Relaxed structures: amorphous SiO2/HfO2 with an oxide layer of 50% Ba and 50% Lu

Each slab has the added oxide between SiO2 below and HfO2 above. Learned potentials melted, quenched and relaxed it. DFT then relaxed only its middle, for up to 12 steps.

A slab (Ba4Hf24Lu4O106Si24), relaxed in r2SCAN:
162
Lattice="10.5 0 0 0 10.5 0 0 0 29" pbc="T T F"
O 4.412 6.795 5.023
O 7.144 5.593 5.124
O 6.762 8.245 5.162
O 9.366 8.758 5.171
O 7.743 0.365 5.356
O 1.712 7.989 5.353
Si 6.051 6.814 5.537
O 9.973 4.476 5.605
O 1.966 5.513 5.559
Si 2.872 6.86 5.743
Si 7.913 9.271 5.751
O 7.751 3.126 5.901
Si 8.308 4.665 5.927
O 5.55 1.588 6.032
Si 0.274 8.526 5.99
Si 7.18 1.645 6.231
Si 0.908 4.649 6.464
O 0.64 10.018 6.482
O 3.124 0.401 6.583
O 1.903 3.441 6.987
O 5.881 6.712 7.149
Si 4.538 0.977 7.15
O 10.245 7.582 7.19
O 8.402 5.485 7.325
O 3.268 7.054 7.321
O 7.734 9.245 7.4
Si 1.796 0.036 7.453
O 4.245 4.676 7.525
O 7.498 1.3 7.809
O 0.429 5.288 7.897
Si 4.544 6.226 7.907
Si 3.195 3.532 7.999
Si 9.655 6.299 7.975
O 5.365 10.351 8
O 4.045 2.17 8.108
O 1.057 1.199 8.347
Si 6.973 10.341 8.358
O 2.264 9.379 8.498
O 8.823 6.966 9.251
O 2.412 3.444 9.448
O 4.626 6.298 9.512
Si 1.601 2.002 9.654
O 7.436 9.614 9.723
O 1.242 6.925 9.892
Si 2.796 9.878 10.033
Si 8.439 8.333 10.101
O 2.747 0.993 10.238
O 9.919 9.004 10.216
O 0.309 2.255 10.567
O 4.194 9.341 10.58
Si 0.671 8.196 10.768
Si 4.559 5.985 11.118
O 1.717 9.35 11.124
Si 1.382 6.002 11.268
O 0.466 4.719 11.38
O 5.253 4.636 11.619
O 2.946 5.696 11.564
O 7.945 7.931 11.574
Si 0.399 3.161 11.926
O 5.084 7.301 11.865
Si 4.782 8.901 12.07
O 0.666 7.251 12.15
O 6.165 9.748 12.21
O 1.804 2.805 12.63
Lu 3.806 3.376 12.617
Si 7.578 9.091 12.725
O 9.757 2.98 12.997
O 8.829 9.985 13.06
O 3.847 9.05 13.369
Ba 7.364 3.311 13.573
O 4.902 1.981 13.694
Ba 0.597 9.352 14.005
O 7.046 8.309 14.065
O 8.091 5.752 14.192
O 3.543 4.08 14.544
Si 7.052 6.844 14.725
O 5.471 6.504 14.869
Ba 0.806 3.129 15.132
Lu 4.369 8.627 15.419
Hf 4.403 2.087 15.572
O 2.466 1.333 15.721
O 0.317 7.144 15.655
O 5.892 3.582 15.827
O 5.088 0.206 15.938
Hf 4.455 5.121 16.023
O 8.734 3.717 16.133
O 3.246 6.746 16.084
Lu 9.217 5.769 16.189
O 2.416 9.162 16.229
O 10.221 0.213 16.308
O 7.567 7.024 16.261
O 7.716 1.33 16.898
O 3.15 3.756 16.99
Hf 1.634 7.332 17.029
Si 8.837 0.173 17.147
Hf 1.736 0.36 17.281
O 7.794 9.417 17.281
Hf 7.328 3.441 17.521
O 5.281 8.669 17.609
Hf 6.086 0.046 17.668
O 5.608 5.323 17.828
O 5.499 2.108 17.852
O 0.438 5.587 17.868
O 0.902 2.261 18.039
Lu 6.903 7.287 18.248
O 1.043 8.934 18.241
O 8.253 5.324 18.259
Hf 1.937 4.143 18.495
O 3.231 0.702 18.595
O 9.306 0.215 18.731
O 2.935 6.014 18.768
O 8.438 2.781 19.079
O 8.729 7.581 19.399
Hf 4.57 1.962 19.625
Hf 10.093 1.982 19.609
Hf 4.668 5.284 19.642
Hf 9.737 5.726 19.596
Ba 3.553 8.733 19.589
Hf 10.146 8.995 19.68
O 5.718 0.262 19.837
O 3.263 3.579 19.825
O 5.81 3.648 20.133
O 0.421 3.905 20.063
O 5.685 6.996 20.089
O 0.685 0.227 20.243
O 0.607 7.191 20.177
O 4.616 1.957 21.797
O 9.87 1.956 21.773
O 4.615 5.456 21.796
O 9.868 5.454 21.773
O 4.615 8.956 21.797
O 9.868 8.955 21.773
O 1.898 1.949 21.982
O 7.143 1.958 21.98
O 1.897 5.451 21.98
O 7.142 5.456 21.981
O 1.898 8.951 21.982
O 7.14 8.957 21.983
Hf 0.783 0.2 22.261
Hf 6.028 0.207 22.278
Hf 0.783 3.7 22.258
Hf 6.028 3.706 22.279
Hf 0.782 7.201 22.258
Hf 6.028 7.205 22.278
Hf 3.363 1.95 23.38
Hf 8.62 1.955 23.361
Hf 3.362 5.45 23.378
Hf 8.62 5.454 23.36
Hf 3.363 8.95 23.38
Hf 8.619 8.955 23.36
O 9.911 0.205 23.728
O 9.914 3.702 23.729
O 9.912 7.205 23.727
O 2.215 0.2 23.801
O 4.658 0.204 23.753
O 7.472 0.208 23.796
O 2.215 3.7 23.796
O 4.659 3.704 23.754
O 7.473 3.707 23.797
O 2.215 7.2 23.796
O 4.659 7.202 23.753
O 7.473 7.205 23.795

A slab (Ba4Hf24Lu4O106Si24), relaxed in r2SCAN:
162
Lattice="10.5 0 0 0 10.5 0 0 0 29" pbc="T T F"
O 4.008 6.889 5.062
O 0.987 2.714 5.2
O 1.86 5.415 5.189
O 1.375 8.033 5.246
O 0.278 0.039 5.393
O 5.607 4.732 5.433
O 6.736 7.254 5.447
O 9.162 8.438 5.6
Si 2.464 6.873 5.659
O 5.872 1.86 5.783
Si 0.933 4.253 5.822
Si 5.41 6.345 5.756
O 9.908 4.815 5.927
Si 0.179 8.973 5.899
O 6.916 9.828 6.046
Si 1.073 1.298 6.052
Si 6.163 3.413 6.25
Si 7.649 8.38 6.238
O 2.594 0.757 6.273
O 7.766 3.491 6.268
Si 6.219 0.589 6.78
Si 8.824 4.387 7.068
O 2.664 7.051 7.279
O 1.383 4.031 7.351
O 5.21 6.527 7.355
O 4.829 0.07 7.476
O 0.377 8.959 7.498
O 0.527 1.597 7.582
Si 3.307 0.58 7.728
O 8.032 5.595 7.748
O 5.564 3.476 7.75
O 7.77 8.082 7.848
O 7.292 1.156 7.892
Si 3.836 6.4 8.206
Si 0.557 3.048 8.33
O 9.531 3.603 8.308
O 3.46 4.846 8.329
O 3.392 2.081 8.351
Si 4.21 3.451 8.614
O 2.446 10.055 8.69
Si 7.957 6.788 8.776
Si 0.967 9.507 8.917
O 9.481 6.746 9.259
Si 7.56 0.805 9.535
O 4.117 7.139 9.589
O 0.357 0.223 9.807
O 1.184 3.346 9.762
O 6.79 6.621 9.904
O 8.436 9.932 9.926
O 0.977 8.285 9.979
O 4.477 3.529 10.217
O 6.15 0.366 10.273
O 8.323 2.048 10.289
Si 10.402 7.174 10.491
Si 5.367 6.926 10.628
O 0.88 5.944 10.786
Si 0.906 4.342 11.028
O 5.44 8.391 11.329
Si 0.68 0.5 11.381
O 9.255 7.831 11.447
Si 8.774 9.365 11.443
O 9.816 4.146 11.5
Si 9.151 2.623 11.629
Si 4.042 4.194 11.65
O 4.789 5.736 11.616
Si 5.951 9.95 11.624
O 0.166 1.979 11.686
O 2.168 0.271 11.847
O 2.357 4.24 11.816
O 9.991 10.155 12.184
O 7.431 9.652 12.302
Ba 2.891 8.22 12.486
O 4.993 0.123 12.679
O 4.47 3.281 12.87
O 8.381 2.275 12.964
Lu 3.343 1.429 13.327
O 0.969 7.43 13.39
O 1.124 1.457 14.219
Lu 9.499 1.126 14.428
O 3.183 9.951 14.517
Ba 1.098 3.919 15.175
Ba 6.146 10.405 15.24
Hf 0.803 7.313 15.279
Ba 7.029 4.576 15.374
O 3.481 1.919 15.505
O 8.609 10.124 15.538
O 9.882 5.979 15.567
O 2.424 6.196 15.626
O 0.565 9.358 15.621
Hf 1.9 0.305 15.72
O 8.938 2.541 15.872
O 5.436 6.221 16.359
O 5.514 8.785 16.817
Hf 3.667 5.797 17.141
O 2.624 3.966 17.221
O 0.375 0.84 17.335
O 5.264 3.813 17.319
Hf 9.603 9.441 17.316
O 2.862 0.418 17.519
O 5.444 0.833 17.544
Hf 3.9 2.346 17.542
O 0.561 7.692 17.494
O 10.479 4.011 17.632
O 8.375 7.924 17.614
Lu 9.532 6.061 17.723
Hf 9.36 2.242 17.82
O 3.322 7.712 17.803
O 7.579 5.261 17.878
Lu 6.419 7.252 17.997
O 8.336 0.344 18.133
Hf 4.215 9.492 18.084
O 7.696 2.639 18.858
Hf 6.306 4.16 19.019
O 2.581 5.74 19.003
O 2.543 2.347 19.106
Hf 1.435 4.091 19.059
Hf 1.437 0.576 19.187
Hf 6.671 0.826 19.162
Hf 1.694 7.583 19.204
O 0.019 9.512 19.343
O 5.355 5.893 19.37
O 0.053 2.288 19.524
O 5.243 2.381 19.5
O 0.163 5.926 19.523
O 2.571 9.416 19.486
O 5.634 9.472 19.471
O 3.573 0.651 21.115
O 8.823 0.654 21.104
O 3.573 4.15 21.115
O 8.827 4.156 21.101
O 3.569 7.658 21.115
O 8.823 7.665 21.101
O 0.855 0.655 21.306
O 6.101 0.652 21.309
O 0.855 4.152 21.303
O 6.101 4.155 21.301
O 0.852 7.657 21.308
O 6.099 7.655 21.302
Hf 4.987 2.403 21.595
Hf 10.24 2.403 21.586
Hf 4.986 5.904 21.596
Hf 10.242 5.904 21.584
Hf 4.984 9.404 21.598
Hf 10.238 9.407 21.588
Hf 2.324 0.652 22.701
Hf 7.578 0.653 22.691
Hf 2.323 4.15 22.699
Hf 7.577 4.155 22.686
Hf 2.322 7.654 22.701
Hf 7.576 7.655 22.687
O 1.176 2.404 23.122
O 3.621 2.399 23.071
O 6.431 2.408 23.116
O 8.871 2.406 23.057
O 1.179 5.901 23.117
O 3.621 5.902 23.071
O 6.433 5.906 23.115
O 8.874 5.907 23.054
O 1.177 9.405 23.122
O 3.62 9.403 23.076
O 6.431 9.402 23.12
O 8.872 9.407 23.064

A slab (Ba4Hf24Lu4O106Si24), relaxed in r2SCAN:
162
Lattice="10.5 0 0 0 10.5 0 0 0 30" pbc="T T F"
O 7.545 0.778 5.473
O 10.329 0.141 5.589
O 1.851 8.677 5.701
O 4.796 1.503 5.817
O 2.401 5.958 5.919
O 2.276 0.732 5.967
O 6.737 3.185 5.985
Si 8.825 0.057 6.202
Si 6.364 1.635 6.23
O 4.416 7.71 6.202
O 8.548 8.969 6.197
Si 1.202 10.078 6.295
O 6.147 5.694 6.397
Si 2.773 7.508 6.354
O 2.776 3.269 6.477
Si 3.366 1.736 6.584
O 0.393 4.509 6.933
Si 2.027 4.667 6.887
Si 6.69 4.343 7.098
O 9.346 6.672 7.138
Si 5.548 6.995 7.159
Si 8.456 7.984 7.463
O 8.212 4.478 7.64
O 8.913 0.657 7.734
Si 9.656 5.201 7.749
O 6.854 7.806 7.671
O 6.475 1.238 7.813
O 0.888 9.844 7.885
O 2.497 7.604 7.954
O 3.584 1.217 8.1
O 5.593 3.934 8.24
O 2.55 5.073 8.375
O 4.798 6.534 8.519
Si 7.773 1.135 8.796
O 9.142 8.653 8.767
Si 3.217 6.475 8.865
Si 0.05 9.358 9.187
O 10.115 5.268 9.296
O 7.638 2.647 9.44
Si 3.832 1.308 9.697
Si 6.178 3.388 9.652
O 0.679 8.038 9.932
O 7.676 0.165 10.061
O 4.943 2.436 10.219
O 10.457 0.005 10.314
O 2.446 1.856 10.284
O 4.329 10.427 10.379
O 3.265 6.706 10.476
O 6.166 4.556 10.73
Si 10.22 4.766 10.841
O 0.561 3.423 11.027
O 5.892 7.4 11.045
Si 10.477 7.573 11.331
O 8.91 7.33 11.504
Si 1.708 2.419 11.603
O 0.521 6.003 11.609
Si 4.414 7.167 11.574
Si 7.581 0.366 11.674
O 8.787 4.429 11.677
O 7.312 1.95 11.976
Si 4.702 10.076 11.96
Si 0.033 10.369 11.976
Lu 4.774 3.904 12.246
Lu 7.159 6.268 12.154
O 6.341 9.978 12.168
O 0.993 1.142 12.334
O 4.002 8.613 12.292
O 0.484 8.829 12.293
O 8.971 0.033 12.443
O 2.724 3.17 12.604
Si 7.952 3.259 12.71
O 4.506 5.976 12.724
O 4.197 0.731 12.929
O 6.668 4.095 13.232
O 9.003 2.929 13.845
Ba 9.995 5.312 13.979
O 7.614 6.674 14.316
O 0.659 10.443 14.514
Ba 2.863 1.133 14.859
O 0.318 7.594 14.892
Ba 5.044 7.052 15.422
Si 0.749 9.111 15.383
Ba 9.254 1.356 15.846
O 2.283 8.903 16.008
Lu 8.515 7.549 16.105
O 3.018 5.247 16.283
O 6.764 8.814 16.315
O 9.948 9.294 16.439
O 10.076 5.515 16.466
Lu 1.44 6.593 16.532
O 0.625 2.763 17.746
O 4.616 0.245 17.871
O 7.985 5.662 17.938
O 8.265 0.265 18.039
O 4.859 3.086 18.032
O 8.177 3.062 18.023
O 5.028 5.641 17.982
O 4.613 8.244 18.018
O 1.213 0.149 18.058
Hf 9.907 4.386 18.222
Hf 3.298 4.511 18.188
O 1.228 7.986 18.201
O 8.359 8.239 18.215
Hf 6.431 9.544 18.179
O 1.345 5.256 18.322
Hf 2.942 9.541 18.4
Hf 9.981 9.563 18.544
Hf 6.534 4.362 18.558
Hf 4.668 1.651 19.514
Hf 1.149 1.768 19.481
Hf 8.209 1.688 19.6
Hf 4.816 7.001 19.622
O 6.416 0.601 19.672
O 9.908 5.787 19.748
Hf 8.213 6.902 19.674
O 2.963 0.549 19.787
O 2.881 3.085 19.795
O 3.178 5.818 19.776
Hf 1.266 6.752 19.763
O 9.961 0.585 19.891
O 9.973 3.12 20.048
O 6.496 5.77 20.037
O 6.464 8.367 19.959
O 6.516 3.076 20.104
O 2.995 8.343 20.077
O 10.027 8.293 20.139
O 1.231 1.957 21.74
O 4.732 1.957 21.738
O 8.234 1.959 21.736
O 1.224 7.209 21.733
O 4.733 7.207 21.733
O 8.243 7.209 21.733
O 1.229 4.483 21.929
O 4.73 4.482 21.93
O 8.231 4.485 21.925
O 1.231 9.736 21.927
O 4.732 9.732 21.929
O 8.234 9.736 21.924
Hf 2.978 3.368 22.223
Hf 6.482 3.369 22.22
Hf 9.979 3.366 22.221
Hf 2.979 8.622 22.216
Hf 6.484 8.62 22.215
Hf 9.982 8.617 22.218
Hf 1.231 0.702 23.322
Hf 4.732 0.704 23.319
Hf 8.234 0.702 23.318
Hf 1.228 5.956 23.317
Hf 4.731 5.955 23.316
Hf 8.233 5.955 23.316
O 2.982 1.997 23.695
O 6.483 1.997 23.691
O 9.977 1.995 23.694
O 2.98 4.808 23.745
O 6.482 4.807 23.743
O 9.979 4.803 23.745
O 2.978 7.248 23.684
O 6.484 7.247 23.684
O 9.982 7.246 23.696
O 2.981 10.056 23.744
O 6.483 10.055 23.743
O 9.982 10.052 23.745

A slab (Ba4Hf24Lu4O106Si24), relaxed in r2SCAN:
162
Lattice="10.5 0 0 0 10.5 0 0 0 29" pbc="T T F"
O 3.939 5.173 5.247
O 6.318 6.711 5.224
O 8.316 8.392 5.402
O 9.181 1.003 5.544
O 1.421 1.264 5.478
O 1.202 4.577 5.542
O 3.978 0.631 5.678
O 8.992 4.563 5.74
O 10.44 6.802 5.75
O 5.67 9.144 5.71
O 0.269 9.429 5.678
O 6.534 1.057 5.902
Si 5.37 5.598 5.915
Si 6.825 8.054 5.985
Si 0.126 0.5 6.061
O 6.305 4.277 6.072
Si 2.709 4.539 6.134
Si 9.786 8.22 6.108
Si 10.389 5.257 6.223
Si 2.78 1.459 6.347
Si 5.329 0.082 6.353
O 3.137 3.019 6.431
Si 7.97 1.132 6.625
Si 7.769 4.099 6.73
O 8.038 2.604 7.26
O 4.993 6.322 7.316
O 2.613 5.385 7.518
O 7.034 8.044 7.614
O 0.086 0.824 7.673
O 9.595 8.329 7.724
O 8.042 10.459 7.737
O 2.591 0.856 7.848
O 10.423 5.112 7.857
O 5.168 0.045 7.976
O 7.86 4.992 8.08
Si 8.206 8.943 8.302
Si 3.793 6.082 8.359
Si 1.27 0.757 8.774
Si 9.235 4.966 8.949
O 3.256 7.419 9.063
O 4.363 5.043 9.452
Si 5.083 10.001 9.503
O 0.748 9.963 9.572
O 9.389 3.569 9.763
O 8.114 9.009 9.869
O 1.509 1.873 9.979
O 5.343 8.471 9.958
O 6.07 0.616 10.116
O 9.201 6.122 10.068
O 3.577 9.958 10.17
Ba 6.467 6.17 10.378
Si 3.556 8.229 10.48
Ba 4.113 2.853 10.568
O 1.948 8.215 11.011
O 7.541 2.426 11.123
Si 0.943 9.418 11.079
Si 8.983 3.162 11.288
Si 8.418 9.124 11.438
Si 6.71 1.109 11.535
Si 1.113 1.716 11.601
O 10.014 8.835 11.644
O 10.067 2.056 11.797
O 4.056 7.388 11.859
O 1.365 0.173 12.021
O 0.882 4.751 12.026
O 7.744 7.806 12.033
O 7.765 10.456 12.046
Lu 10.047 6.289 12.14
O 8.761 4.339 12.337
O 5.455 1.46 12.416
O 2.189 2.618 12.437
O 3.354 5.003 12.853
O 6.57 5.67 12.953
Si 1.933 4.177 13.062
Si 3.302 6.654 13.167
Si 7.352 7.001 13.435
O 1.725 7.092 13.369
O 8.82 6.511 13.929
O 6.393 7.993 14.235
Hf 7.644 4.304 14.347
Ba 5.262 10.33 14.371
O 1.636 4.081 14.636
O 4.009 7.01 14.584
O 6.602 2.751 14.863
O 10.216 9.213 14.953
Lu 1.54 8.32 15.172
O 9.304 3.975 15.339
O 7.506 0.067 15.386
O 6.576 5.358 15.667
O 2.912 9.877 15.684
Hf 5.671 7.015 15.91
Ba 3.892 3.221 16.153
Hf 0.405 4.841 16.187
Hf 8.859 9.502 16.271
O 1.607 6.562 16.423
O 7.565 7.796 16.427
Lu 7.187 1.726 16.669
O 5.367 0.592 17.062
O 9.211 0.846 17.311
O 4.277 5.458 17.374
O 4.607 8.141 17.383
Hf 3.551 10.164 17.541
O 9.591 5.439 17.639
O 1.242 4.033 17.747
O 10.012 8.311 17.654
O 5.84 3.244 17.913
Hf 2.954 6.851 18.038
O 3.274 1.501 18.092
Hf 8.346 7.076 18.159
O 2.186 8.806 18.392
O 6.721 6.19 18.867
O 7.635 8.788 18.852
O 7.196 1.37 19.019
Hf 5.293 4.836 19.084
Hf 9.104 1.252 19.229
Hf 5.152 1.579 19.154
Hf 0.161 4.867 19.277
O 1.503 6.447 19.325
Hf 0.463 8.348 19.388
Lu 5.726 8.316 19.359
O 4.537 10.13 19.625
O 4.208 6.582 19.748
O 9.619 3.15 19.758
O 4.318 3.243 19.927
O 9.583 6.702 19.856
O 9.887 10.049 19.868
O 0.35 1.361 21.485
O 5.6 1.362 21.487
O 0.35 4.871 21.483
O 5.601 4.867 21.487
O 0.352 8.369 21.484
O 5.601 8.368 21.487
O 3.073 1.372 21.68
O 8.322 1.373 21.68
O 3.073 4.871 21.681
O 8.322 4.871 21.679
O 3.073 8.37 21.68
O 8.324 8.37 21.68
Hf 4.187 3.122 21.973
Hf 9.436 3.123 21.97
Hf 4.188 6.622 21.97
Hf 9.438 6.621 21.968
Hf 4.189 10.121 21.97
Hf 9.439 10.121 21.968
Hf 1.602 1.368 23.069
Hf 6.853 1.369 23.071
Hf 1.602 4.87 23.069
Hf 6.853 4.87 23.071
Hf 1.602 8.37 23.069
Hf 6.854 8.369 23.07
O 0.31 3.122 23.439
O 5.56 3.12 23.445
O 0.309 6.622 23.441
O 5.56 6.624 23.443
O 0.309 10.121 23.441
O 5.56 10.121 23.443
O 2.75 3.12 23.497
O 8.001 3.122 23.497
O 2.75 6.62 23.494
O 8.002 6.619 23.495
O 2.75 10.12 23.494
O 8.001 10.12 23.493

A slab (Ba4Hf24Lu4O106Si24), relaxed in r2SCAN:
162
Lattice="10.5 0 0 0 10.5 0 0 0 29" pbc="T T F"
O 1.486 5.811 5.075
O 2.027 2.975 5.331
O 1.448 0.438 5.369
O 0.643 8.482 5.431
O 9.312 0.175 5.75
O 3.98 1.221 5.746
O 10.128 4.132 5.828
Si 1.259 4.335 5.788
O 6.756 0.891 5.912
Si 1.515 7.2 5.984
O 5.111 9.277 5.992
Si 0.287 9.986 5.991
Si 2.407 1.551 6.064
O 3.102 7.544 6.198
Si 5.26 0.381 6.317
Si 8.188 0.898 6.724
Si 4.492 8.036 6.876
O 7.865 5.227 7.004
O 8.543 2.497 7.05
Si 9.067 4.085 7.083
O 5.612 6.841 7.071
O 1.867 4.511 7.291
O 0.76 6.857 7.39
O 0.387 9.993 7.614
O 2.063 1.444 7.695
O 5.217 0.581 7.917
Si 6.961 6.324 7.87
O 8.077 10.421 8.069
Si 0.943 5.465 8.211
O 10.018 4.666 8.334
O 7.754 7.709 8.303
O 4.125 8.691 8.332
Si 0.948 0.635 8.615
Si 7.737 9.178 9.02
Si 4.861 9.972 9.026
O 6.616 5.579 9.265
O 10.17 1.304 9.377
O 6.261 9.274 9.611
O 1.438 5.693 9.694
O 1.74 10.429 9.823
O 4.227 0.009 10.345
O 8.711 9.595 10.29
Si 9.522 0.491 10.645
O 1.066 8.128 10.691
Si 6.629 5.035 10.777
Si 1.654 6.676 10.943
O 7.824 3.967 11.003
O 5.108 4.502 11.066
O 3.274 6.591 11.17
Si 1.479 9.641 11.223
O 8.652 1.571 11.479
O 0.086 10.402 11.729
O 10.418 3.606 11.773
Si 8.855 3.133 11.946
Si 3.908 5.236 11.876
O 6.852 6.217 11.884
O 2.68 4.177 12.042
Ba 4.895 9.13 12.249
O 0.917 6.009 12.255
Si 1.125 4.397 12.542
O 2.42 9.459 12.477
O 4.566 5.97 13.186
Si 6.21 6.166 13.417
O 8.474 3.289 13.519
Ba 8.481 9.551 13.589
O 6.872 1.095 14.108
O 1.078 4.022 14.097
O 6.552 7.573 14.068
O 6.612 4.911 14.321
Si 8.049 2.046 14.611
O 9.435 1.23 14.694
Ba 2.17 7.992 14.938
O 4.673 9.12 14.879
O 3.717 3.72 14.968
Si 2.17 3.998 15.37
O 9.444 6.883 15.358
Ba 4.495 1.055 15.532
Lu 8.475 5.007 15.533
O 10.291 9.27 15.653
O 7.76 2.893 15.996
O 2.002 5.47 16.029
Lu 0.417 0.815 16.162
O 1.716 2.688 16.245
Lu 5.176 4.792 16.16
Hf 5.704 8.081 16.181
O 7.775 9.027 16.193
O 2.262 10.225 16.154
Si 9.245 8.207 16.255
O 7.03 6.216 16.455
O 4.341 6.638 16.595
O 4.512 9.065 17.627
O 9.137 0.931 17.913
O 6.533 0.951 17.865
O 3.789 4.229 17.886
O 8.952 4.543 17.869
O 1.803 7.909 17.87
O 9.35 7.949 17.879
O 3.777 1.197 18.032
O 6.385 4.302 17.963
O 1.248 0.973 18.149
Hf 2.434 5.995 18.073
Hf 2.615 9.8 18.123
Hf 7.65 2.65 18.233
O 1.213 4.385 18.172
O 6.755 7.97 18.24
Hf 2.335 2.696 18.431
Hf 7.673 9.806 18.38
Hf 7.556 6.103 18.47
Hf 5.079 0.936 19.569
Hf 10.338 0.913 19.618
Hf 5.005 4.378 19.586
Hf 10.274 4.47 19.555
Hf 0.015 7.944 19.599
Lu 5.062 8.03 19.57
O 0.971 6.22 19.684
O 0.999 9.653 19.693
O 6.204 2.649 19.761
O 3.643 6.144 19.769
O 0.878 2.689 19.913
O 8.859 2.733 19.903
O 6.187 6.025 19.859
O 6.317 9.869 19.862
O 8.947 6.237 19.994
O 8.955 9.706 19.972
O 3.656 9.803 20.014
O 3.622 2.768 20.068
O 4.772 0.969 21.689
O 10.019 0.979 21.677
O 4.776 4.472 21.686
O 10.021 4.476 21.68
O 4.777 7.964 21.692
O 10.024 7.973 21.681
O 2.246 0.965 21.873
O 7.492 0.979 21.881
O 2.246 4.464 21.875
O 7.494 4.481 21.886
O 2.25 7.963 21.88
O 7.494 7.976 21.884
Hf 3.362 2.716 22.166
Hf 8.608 2.729 22.165
Hf 3.364 6.212 22.17
Hf 8.61 6.228 22.17
Hf 3.362 9.715 22.171
Hf 8.607 9.728 22.164
Hf 0.772 0.967 23.261
Hf 6.024 0.974 23.274
Hf 0.773 4.465 23.264
Hf 6.023 4.474 23.276
Hf 0.774 7.965 23.265
Hf 6.025 7.972 23.279
O 4.729 2.724 23.643
O 9.98 2.724 23.637
O 9.978 6.223 23.643
O 4.726 9.721 23.65
O 9.977 9.728 23.635
O 1.921 2.713 23.688
O 7.172 2.726 23.696
O 1.919 6.212 23.689
O 4.726 6.216 23.651
O 7.172 6.228 23.702
O 1.917 9.714 23.688
O 7.169 9.726 23.693

A slab (Ba4Hf24Lu4O106Si24), relaxed in r2SCAN:
162
Lattice="10.5 0 0 0 10.5 0 0 0 30" pbc="T T F"
O 3.78 10.468 5.481
O 1.109 0.936 5.559
O 6.567 9.819 5.739
O 9.047 0.356 5.77
O 8.426 7.992 5.898
Si 2.573 0.771 6.24
Si 8.095 9.594 6.272
Si 10.237 1.318 6.394
O 10.096 2.97 6.405
O 6.473 6.124 6.396
Si 5.128 10.182 6.405
O 3.135 2.263 6.579
O 8.878 5.301 6.644
Si 7.968 6.648 6.753
O 5.051 3.951 6.924
O 5.435 1.147 7.087
O 4.681 8.892 7.29
Si 4.541 2.48 7.375
Si 9.962 4.317 7.367
Si 5.628 5.337 7.547
O 0.673 5.413 7.646
O 2.347 10.496 7.676
O 10.433 0.871 7.949
O 8.275 9.634 7.884
O 2.32 7.533 8.065
O 4.578 6.407 8.155
O 7.896 7.128 8.323
Si 3.906 7.888 8.304
Si 0.96 6.769 8.54
O 10.276 7.886 8.528
O 6.603 4.826 8.746
Si 1.273 0.52 8.78
O 9.624 3.639 8.814
Si 8.754 8.41 8.836
O 4.354 2.448 8.981
O 1.818 1.953 9.317
O 4.336 8.541 9.706
Ba 6.359 0.228 9.907
O 2.94 4.383 9.942
O 1.164 9.884 9.884
Si 3.025 2.78 10.013
O 1.293 6.357 10.087
Si 9.059 3.668 10.331
Si 6.821 5.36 10.285
O 8.369 8.862 10.301
O 7.665 2.735 10.41
O 6.264 6.842 10.536
O 8.419 5.202 10.58
Si 2.47 5.582 10.982
Si 4.896 7.647 10.954
O 3.846 6.485 11.258
O 10.045 3.257 11.469
O 6.085 4.436 11.472
Si 1.284 9.604 11.519
O 5.502 1.743 11.646
O 2.992 2.366 11.576
O 8.553 0.497 11.699
Si 6.647 2.862 11.709
Si 8.888 9.455 11.82
O 5.462 8.846 11.884
O 10.379 8.832 11.876
O 1.123 0.639 12.084
O 2.506 8.81 12.071
O 1.969 5.165 12.389
Si 2.208 1.625 12.816
O 7.973 8.59 12.833
Ba 10.284 6.005 13.083
Lu 9.624 1.945 13.185
O 7.173 2.703 13.209
Si 6.409 8.738 13.275
O 3.272 0.815 13.741
Lu 5.29 1.53 13.879
O 1.275 2.332 13.931
Lu 5.518 5.162 13.865
O 6.005 7.326 13.89
O 6.027 10.035 14.123
O 9.769 10.459 14.126
O 9.345 3.823 14.202
O 4.294 3.491 14.415
Ba 3.31 8.423 14.54
O 1.3 5.521 15.108
O 7.017 4.875 15.187
O 0.323 8.118 15.24
O 4.272 6.091 15.278
Si 10.029 9.557 15.416
Si 8.525 4.357 15.463
Hf 2.968 4.704 15.682
Lu 2.055 1.224 15.817
O 9.211 5.801 15.923
O 3.503 10.329 16.343
O 8.7 9.338 16.376
O 0.438 10.475 16.466
O 8.511 3.233 16.632
Ba 7.008 7.189 16.644
Hf 0.427 6.506 16.675
O 2.753 2.978 16.8
O 2.394 6.023 17.324
O 4.902 8.165 17.758
O 5.178 1.328 18.144
O 0.002 4.924 18.116
O 10.444 8.095 18.096
Hf 9.499 10.115 18.131
O 4.637 4.679 18.281
Hf 4.033 9.963 18.263
O 10.05 1.586 18.374
Hf 8.898 3.611 18.514
Hf 3.767 2.77 18.565
O 2.546 0.958 18.743
O 7.631 5.223 18.65
Hf 3.799 6.748 18.678
O 2.687 8.609 18.932
O 7.773 10.438 19.008
O 7.407 2.876 19.649
O 2.192 3.268 19.734
Hf 6.365 1.098 19.804
Hf 0.948 1.555 19.8
Hf 6.105 4.674 19.78
Hf 0.973 8.102 19.85
Hf 0.998 4.926 19.876
O 2.295 6.43 20.021
O 0.121 10.05 20.026
O 5.065 6.38 20.215
O 4.914 10.221 20.196
O 4.949 2.95 20.282
O 10.184 3.239 20.277
O 10.255 6.529 20.346
O 0.929 1.3 21.93
O 6.182 1.3 21.936
O 0.932 4.796 21.928
O 6.181 4.801 21.936
O 0.931 8.297 21.93
O 6.184 8.297 21.934
O 3.656 1.302 22.132
O 8.902 1.301 22.124
O 3.654 4.803 22.131
O 8.904 4.803 22.123
O 3.654 8.304 22.132
O 8.906 8.301 22.124
Hf 4.77 3.054 22.421
Hf 10.018 3.052 22.41
Hf 4.768 6.554 22.422
Hf 10.02 6.552 22.411
Hf 4.77 10.053 22.423
Hf 10.019 10.053 22.412
Hf 2.183 1.301 23.516
Hf 7.436 1.299 23.518
Hf 2.182 4.799 23.517
Hf 7.437 4.802 23.517
Hf 2.181 8.301 23.518
Hf 7.438 8.298 23.518
O 0.889 3.052 23.884
O 3.33 3.052 23.944
O 6.142 3.054 23.893
O 8.583 3.052 23.936
O 8.585 6.55 23.941
O 0.888 6.552 23.885
O 3.328 6.552 23.945
O 6.142 6.556 23.892
O 0.89 10.051 23.885
O 3.329 10.052 23.947
O 6.144 10.051 23.893
O 8.585 10.05 23.939
